Relaxed structures: P63/mmc BaAgSb(10-10) on P42/mnm ZnSb2O6(100)

1 cell of BaAgSb(10-10) on 1 of ZnSb2O6(100), with [1-210] along [010]; the film is strained by +1.0% and −3.6% in the plane and +1.1% along its normal. The learned potential PET-MAD placed the film on the substrate, for up to three pairs of terminations. DFT then relaxed up to 6 Å on each side of the interface, with the rest of the substrate held and the rest of the film rigid, and the same atoms of each slab alone.

The interface (12 Ag, 12 Ba, 48 O, 28 Sb and 8 Zn atoms), relaxed in r2SCAN+rVV10:
108
Lattice="4.6675 0 0 0 9.299 0 0 0 60.48" pbc="T T F"
O 2.943 2.947 7.764
O 2.948 6.352 7.765
O 3.112 0 7.926
Zn 2.572 4.65 8.603
Sb 2.387 1.566 8.913
Sb 2.388 7.731 8.912
O 1.287 0 9.628
O 1.242 3.003 9.706
O 1.242 6.295 9.705
O 3.711 4.65 10.331
O 3.666 1.577 10.377
O 3.665 7.724 10.378
Sb 4.65 3.098 11.212
Sb 4.65 6.203 11.211
Zn 0.031 0.002 11.265
O 0.945 1.612 12.134
O 0.886 4.651 12.083
O 0.945 7.689 12.133
O 3.271 3.051 12.645
O 3.272 6.248 12.647
O 3.228 0.001 12.689
Sb 2.334 1.559 13.563
Zn 2.334 4.65 13.563
Sb 2.334 7.74 13.563
O 1.449 0 14.448
O 1.404 3.04 14.494
O 1.404 6.259 14.494
O 3.737 1.609 14.967
O 3.783 4.65 15.013
O 3.737 7.689 14.967
Zn 0 0 15.897
Sb 0 3.091 15.897
Sb 0 6.208 15.897
O 0.93 1.609 16.827
O 0.885 4.65 16.782
O 0.93 7.689 16.827
O 3.218 0 17.346
O 3.264 3.04 17.301
O 3.264 6.259 17.301
Sb 2.334 1.559 18.231
Zn 2.334 4.65 18.231
Sb 2.334 7.74 18.231
O 1.449 0 19.116
O 1.404 3.04 19.161
O 1.404 6.259 19.161
O 3.737 1.609 19.635
O 3.737 7.689 19.635
O 3.783 4.65 19.68
Zn 0 0 20.565
Sb 0 3.091 20.565
Sb 0 6.208 20.565
O 0.909 1.611 21.523
O 0.886 4.649 21.481
O 0.937 7.693 21.489
O 3.25 0.033 22.036
O 3.256 3.063 22.024
O 3.308 6.239 22.014
Sb 2.383 7.747 22.823
Sb 2.284 1.603 22.93
Zn 2.314 4.618 22.987
O 1.466 9.236 23.743
O 1.412 6.32 23.814
O 1.298 2.988 23.994
O 3.575 1.523 24.381
O 3.692 4.734 24.486
O 3.609 7.684 24.46
Zn 4.652 9.281 24.906
Sb 0.098 6.159 25.202
Sb 4.571 2.962 25.524
O 0.69 1.186 26.279
O 0.964 4.756 26.283
O 0.335 7.43 26.649
Ba 2.584 8.995 27.2
Ag 2.714 3.097 27.622
Ba 0.488 5.641 28.809
Sb 0.427 1.997 28.994
Ag 2.806 2.979 30.373
Sb 2.799 7.547 30.392
Sb 0.48 3.212 31.8
Ag 0.467 7.699 31.79
Ba 2.804 0.736 33.174
Ba 2.805 5.389 33.171
Ag 0.471 3.062 34.559
Sb 0.471 7.712 34.582
Sb 2.805 3.063 36.004
Ag 2.805 7.712 36.027
Ba 0.47 0.736 37.415
Ba 0.471 5.389 37.413
Ag 2.804 3.062 38.8
Sb 2.805 7.712 38.823
Sb 0.471 3.063 40.245
Ag 0.471 7.712 40.269
Ba 2.804 0.736 41.656
Ba 2.805 5.389 41.654
Ag 0.471 3.062 43.042
Sb 0.471 7.712 43.065
Sb 2.805 3.063 44.487
Ag 2.805 7.712 44.51
Ba 0.47 0.736 45.898
Ba 0.471 5.389 45.895
Ag 2.809 3.063 47.268
Sb 2.806 7.711 47.309
Ag 0.472 7.713 48.743
Sb 0.474 3.06 48.801
Ba 2.805 0.734 50.061
Ba 2.81 5.389 50.059
Sb 0.474 7.705 51.531
Ag 2.807 7.707 52.706

The strained slab of P63/mmc BaAgSb(10-10) alone (12 Ag, 12 Ba and 12 Sb atoms), relaxed in r2SCAN+rVV10:
36
Lattice="4.6675 0 0 0 9.299 0 0 0 40.32" pbc="T T F"
Ag 0.478 3.02 7.031
Sb 2.812 3.022 8.181
Ba 0.478 0.708 9.617
Ba 0.478 5.338 9.615
Sb 2.812 7.672 10.91
Ag 2.812 3.023 10.951
Sb 0.478 3.023 12.391
Ag 0.479 7.672 12.411
Ba 2.811 0.697 13.799
Ba 2.812 5.35 13.797
Ag 0.478 3.023 15.184
Sb 0.478 7.673 15.208
Sb 2.812 3.024 16.63
Ag 2.812 7.673 16.653
Ba 0.477 0.697 18.041
Ba 0.478 5.35 18.038
Ag 2.812 3.023 19.426
Sb 2.812 7.673 19.449
Sb 0.478 3.024 20.871
Ag 0.478 7.673 20.894
Ba 2.811 0.697 22.282
Ba 2.812 5.35 22.279
Ag 0.478 3.023 23.667
Sb 0.478 7.673 23.69
Sb 2.812 3.024 25.112
Ag 2.812 7.673 25.136
Ba 0.477 0.697 26.523
Ba 0.478 5.35 26.521
Ag 2.816 3.024 27.893
Sb 2.813 7.672 27.935
Sb 0.481 3.022 29.427
Ag 0.479 7.674 29.369
Ba 2.812 0.695 30.686
Ba 2.817 5.35 30.685
Sb 0.481 7.666 32.156
Ag 2.814 7.668 33.331
